Relaxed crystal structures

Rb2P2S6 (Immm), relaxed in HSEsol:
{"group": "Immm", "cell": {"a": 6.955, "b": 8.548, "c": 9.243}, "sites": [["Rb", "4g", 0, 0.2584, 0], ["P", "4i", 0, 0, 0.3419], ["S", "4h", 0, 0.1809, 0.5], ["S", "8m", 0.2423, 0, 0.2326]]}

Rb3PS4 (Pnma), relaxed in HSEsol:
{"group": "Pnma", "cell": {"a": 9.22, "b": 10.937, "c": 9.236}, "sites": [["Rb", "8d", 0.9573, 0.0418, 0.7944], ["Rb", "4c", 0.1523, 0.25, 0.4125], ["P", "4c", 0.2244, 0.25, -0.0187], ["S", "4c", 0.0215, 0.25, 0.0709], ["S", "4c", 0.2084, 0.25, 0.7611], ["S", "8d", 0.3308, 0.096, 0.0451]]}

RbAg2PS4 (I-42m), relaxed in HSEsol:
{"group": "I-42m", "cell": {"a": 6.586, "c": 8.336}, "sites": [["Rb", "2b", 0, 0, 0.5], ["Ag", "4d", 0, 0.5, 0.25], ["P", "2a", 0, 0, 0], ["S", "8i", 0.1805, 0.1805, 0.139]]}

RbLi2PS4 (I-42m), relaxed in HSEsol:
{"group": "I-42m", "cell": {"a": 6.519, "c": 8.205}, "sites": [["Rb", "2b", 0, 0, 0.5], ["Li", "4d", 0, 0.5, 0.25], ["P", "2a", 0, 0, 0], ["S", "8i", 0.1809, 0.1809, 0.1432]]}

Rb2P2S6 (C2221), relaxed in HSEsol:
{"group": "C222_1", "cell": {"a": 8.767, "b": 11.815, "c": 5.258}, "sites": [["Rb", "4b", 0, 0.6625, 0.25], ["P", "4a", 0.1339, 0, 0], ["S", "4b", 0, 0.0992, 0.25], ["S", "8c", 0.2451, 0.1188, 0.814]]}

Rb2P2S6 (P212121), relaxed in HSEsol:
{"group": "P2_12_12_1", "cell": {"a": 5.328, "b": 8.857, "c": 12.05}, "sites": [["Rb", "4a", 0.1797, 0.1851, 0.3289], ["P", "4a", 0.0147, 0.6189, 0.5175], ["S", "4a", 0.1637, 0.9822, 0.0843], ["S", "4a", 0.1752, 0.5393, 0.6527], ["S", "4a", 0.2323, 0.2763, 0.907]]}

RbLiP2S6 (C2), relaxed in r2SCAN:
{"group": "C2", "cell": {"a": 14.784, "b": 5.094, "c": 7.63, "beta": 108.28}, "sites": [["Rb", "2b", 0, 0.283, 0.5], ["Li", "2a", 0, 0.4915, 0], ["P", "4c", 0.8307, -0.0138, -0.0023], ["S", "4c", 0.7746, 0.2265, 0.1677], ["S", "4c", 0.9294, 0.7902, 0.1922], ["S", "4c", 0.8644, 0.1873, 0.8069]]}

Rb2CuP3S9 (Cc), relaxed in r2SCAN:
{"group": "Cc", "cell": {"a": 15.633, "b": 9.657, "c": 12.935, "beta": 113.49}, "sites": [["Rb", "4a", 0.385, 0.1131, 1.0117], ["Rb", "4a", 0.2415, 0.3816, 0.3864], ["Cu", "4a", 0.0201, 0.8847, 0.7375], ["P", "4a", -0.0036, 0.0193, 0.4877], ["P", "4a", 0.0744, 0.6789, 0.5564], ["P", "4a", 0.2163, 0.9603, 0.6994], ["S", "4a", 0.9315, 0.0302, 0.5925], ["S", "4a", 1.0192, 0.6636, 0.6707], ["S", "4a", 0.171, 0.9585, 0.8235], ["S", "4a", 0.2131, 0.7606, 0.6254], ["S", "4a", 0.1359, 0.0913, 0.5624], ["S", "4a", 0.9988, 0.8178, 0.4222], ["S", "4a", -0.0632, 0.1335, 0.3483], ["S", "4a", 0.0835, 0.5064, 0.4817], ["S", "4a", 0.3451, 1.0192, 0.7384]]}

Rb2CuP3S9 (P1), relaxed in r2SCAN:
{"group": "P1", "cell": {"a": 7.046, "b": 8.296, "c": 8.133, "alpha": 84.44, "beta": 76.21, "gamma": 66.7}, "sites": [["Rb", "1a", 0.8405, 0.0875, 0.6603], ["Rb", "1a", 0.2667, 0.5931, 1.0517], ["Cu", "1a", 0.1955, 0.0986, 0.2167], ["P", "1a", 0.6821, 0.1019, 0.1842], ["P", "1a", 0.4776, 0.8582, 0.5037], ["P", "1a", 0.2511, 0.3294, 0.5101], ["S", "1a", -0.0338, 0.0974, 0.0561], ["S", "1a", 0.4939, 1.112, 1.0318], ["S", "1a", 0.2793, 0.8455, 0.3716], ["S", "1a", 0.0442, 0.351, 0.3718], ["S", "1a", 0.3416, 0.0916, 0.6523], ["S", "1a", 0.7599, 0.8747, 0.34], ["S", "1a", 0.5516, 0.3213, 0.3515], ["S", "1a", 0.5867, 0.6789, 0.6675], ["S", "1a", 0.1711, 0.5067, 0.6805]]}

Rb2CuP3S9 (P1), relaxed in HSEsol:
{"group": "P1", "cell": {"a": 6.849, "b": 9.354, "c": 8.675, "alpha": 66.52, "beta": 77.87, "gamma": 107.46}, "sites": [["Rb", "1a", 0.1013, 0.3372, 0.5442], ["Rb", "1a", 0.7283, 0.5346, 0.8173], ["Cu", "1a", 0.293, 0.0557, 0.1491], ["P", "1a", 0.798, 0.0768, 0.0993], ["P", "1a", 0.3595, 0.7936, 0.5061], ["P", "1a", 0.5653, 0.229, 0.3587], ["S", "1a", 0.0915, 0.1004, 0.9707], ["S", "1a", 0.6174, 0.1058, 0.9482], ["S", "1a", 0.1337, 0.7862, 0.3962], ["S", "1a", 0.3541, 0.2602, 0.2372], ["S", "1a", 0.4375, 0.9824, 0.5862], ["S", "1a", 0.6621, 0.8343, 0.3343], ["S", "1a", 0.8639, 0.2624, 0.1861], ["S", "1a", 0.2795, 0.5804, 0.7308], ["S", "1a", 0.6613, 0.3877, 0.4497]]}

Rb2CuP3S9 (P1), relaxed in HSEsol:
{"group": "P1", "cell": {"a": 6.991, "b": 8.254, "c": 8.043, "alpha": 84.32, "beta": 75.99, "gamma": 66.85}, "sites": [["Rb", "1a", 0.8405, 0.0875, 0.6603], ["Rb", "1a", 0.2691, 0.5888, 0.0507], ["Cu", "1a", 0.1937, 0.0964, 0.2184], ["P", "1a", 0.681, 0.0992, 0.1838], ["P", "1a", 0.477, 0.8579, 0.505], ["P", "1a", 0.2546, 0.3255, 0.51], ["S", "1a", 0.966, 0.0933, 0.0544], ["S", "1a", 0.4934, 0.1103, 0.0301], ["S", "1a", 0.2769, 0.8429, 0.3754], ["S", "1a", 0.0439, 0.3498, 0.3737], ["S", "1a", 0.3423, 0.0898, 0.6539], ["S", "1a", 0.7585, 0.874, 0.3409], ["S", "1a", 0.5533, 0.3176, 0.3504], ["S", "1a", 0.5888, 0.679, 0.6696], ["S", "1a", 0.1786, 0.5031, 0.68]]}

Rb2P2S6 (R3m), relaxed in r2SCAN:
{"group": "R3m", "cell": {"a": 13.023, "c": 9.481}, "sites": [["Rb", "9b", 0.1526, 0.8474, 0], ["P", "9b", 0.0889, 0.9111, 0.5391], ["S", "9b", 0.0924, 0.9076, 0.3327], ["S", "9b", 0.1642, 0.8358, 0.6491], ["S", "9b", 0.2469, 0.7531, 0.2914]]}

Rb2AgP3S9 (P1), relaxed in HSEsol:
{"group": "P1", "cell": {"a": 7.285, "b": 8.421, "c": 8.07, "alpha": 83.43, "beta": 74.56, "gamma": 66.42}, "sites": [["Rb", "1a", 0.8405, 0.0875, 0.6603], ["Rb", "1a", 0.2808, 0.5909, 0.0633], ["Ag", "1a", 0.1815, 0.0969, 0.2302], ["P", "1a", 0.6765, 0.099, 0.185], ["P", "1a", 0.4808, 0.8572, 0.5189], ["P", "1a", 0.2678, 0.3225, 0.5247], ["S", "1a", 0.9541, 0.0882, 0.0525], ["S", "1a", 0.4999, 0.1206, 0.0289], ["S", "1a", 0.2879, 0.827, 0.4045], ["S", "1a", 0.0514, 0.3669, 0.4006], ["S", "1a", 0.3478, 0.087, 0.6647], ["S", "1a", 0.7483, 0.8751, 0.3415], ["S", "1a", 0.5569, 0.3099, 0.355], ["S", "1a", 0.5987, 0.6859, 0.6835], ["S", "1a", 0.2138, 0.4884, 0.6963]]}

Rb2CuP3S9 (P-1), relaxed in HSEsol:
{"group": "P-1", "cell": {"a": 6.781, "b": 13.251, "c": 9.588, "alpha": 84.33, "beta": 101.53, "gamma": 96.47}, "sites": [["Rb", "2i", 0.7557, 0.5704, 0.2362], ["Rb", "2i", 0.7343, 0.1211, 0.6791], ["Cu", "2i", 0.4694, 0.7114, 0.67], ["P", "2i", -0.0284, 0.6979, 0.6337], ["P", "2i", 0.279, 0.6938, 0.9678], ["P", "2i", 0.2709, 0.9162, 0.7445], ["S", "2i", 0.1694, 0.649, 0.5347], ["S", "2i", 0.6867, 0.6562, 0.5473], ["S", "2i", 0.5089, 0.6459, 0.9022], ["S", "2i", 0.9887, 0.8577, 0.6279], ["S", "2i", 0.2778, 0.8529, 0.9557], ["S", "2i", -0.004, 0.6396, 0.8481], ["S", "2i", 0.5032, 0.8846, 0.6653], ["S", "2i", 0.2539, 0.6522, 0.1666], ["S", "2i", 0.2399, 0.0598, 0.7531]]}

Rb2CuP3S9 (P21), relaxed in HSEsol:
{"group": "P2_1", "cell": {"a": 12.801, "b": 6.886, "c": 9.557, "beta": 95.9}, "sites": [["Rb", "2a", 0.5838, 0.0423, 0.7798], ["Rb", "2a", 0.1133, 0.0536, 0.3195], ["Cu", "2a", 0.7095, 0.2678, 0.3252], ["P", "2a", 0.6976, 0.7528, 0.3497], ["P", "2a", 0.6932, 0.5182, 0.0289], ["P", "2a", 0.9221, 0.5203, 0.2621], ["S", "2a", 0.6514, -0.0011, 0.4307], ["S", "2a", 0.6463, 0.5237, 0.4471], ["S", "2a", 0.6345, 0.2765, 0.0999], ["S", "2a", 0.8872, 0.2801, 0.3602], ["S", "2a", 0.8582, 0.5356, 0.0497], ["S", "2a", 0.6424, 0.7682, 0.1336], ["S", "2a", 0.8628, 0.7716, 0.3566], ["S", "2a", 0.6556, 0.5708, 0.8278], ["S", "2a", 0.071, 0.5739, 0.254]]}
